Crystal record: Fr2SeS2 (Cmc21)

Fr2SeS2 was built from Fr2Se3 (Cmc21; itself a constructed crystal) by replacing 66.7% of the Se by S in an ordered pattern.

How was it computed?
Our DFT code relaxed the cell in r2SCAN, with our DFT code's soft PAW datasets, plane waves to 500 eV, Gaussian smearing of 0.02 eV. That geometry also served for the hybrid HSE06 (VASP). A copy was also relaxed with PBEsol (our DFT code).

Computing times, on virtual CPUs of a shared AMD EPYC server
Method | k-points | One run
r2SCAN (our DFT code) | 4×4×3 | 86 s on 1 CPU
PBEsol (our DFT code) | 4×4×3 | 66 s on 1 CPU
r2SCAN+D3(BJ)-ATM+SOC (our DFT code) | 4×4×3 | 91 s on 2 CPUs
rMS-RPBEl (VASP) | 4×4×3 | not given
HSE06 (VASP) | 2×2×2 | not given
DD-r2SCANH (VASP) | 2×2×2 | not given
One run is the wall time to compute the 10-atom cell from scratch, at fixed geometry with those k-points, plus any analysis of its bands, orbitals and charges, which differs between methods. One run of DD-r2SCANH (VASP) leaves out the run for its permittivity.

The formation energy's elemental references include the S8 molecule.

Where are the atoms?
The crystal is orthorhombic, Cmc21 (No. 36), with a = 7.882 Å, b = 11.473 Å, c = 8.346 Å. Its sites are Se 4a (0, 0.2883, 0.310); S 8b (0.225, 0.3337, 0.159); Fr 4a (0, 0.0687, 0.991), 4a (0, 0.6017, 0.281).

What does the calculation predict?
Property | r2SCAN | HSE06 | PBEsol
Band gap (eV) | 1.43 | 2.16 | 1.06
Formation energy (eV/atom) | −0.952 | n/a | −0.796
Volume per atom (Å³) | 37.74 | n/a | 34.96
Mean static permittivity | 7.8 | n/a | n/a
Bulk modulus (GPa) | n/a | n/a | 13
Harmonic-mean electron mass (m_e) | 0.615 | n/a | 0.568

In r2SCAN the gap is nearly direct; the valence edge is mainly S p and Se p; the conduction edge is mainly S p and Se p. rMS-RPBEl in the program VASP disagrees on the volume per atom, giving 43.45 Å³. The hybrid DD-r2SCANH in the program VASP disagrees on the band gap, giving 3.05 eV.

What is known of its stability?
At 0 K, r2SCAN finds no imaginary vibration at the zone centre.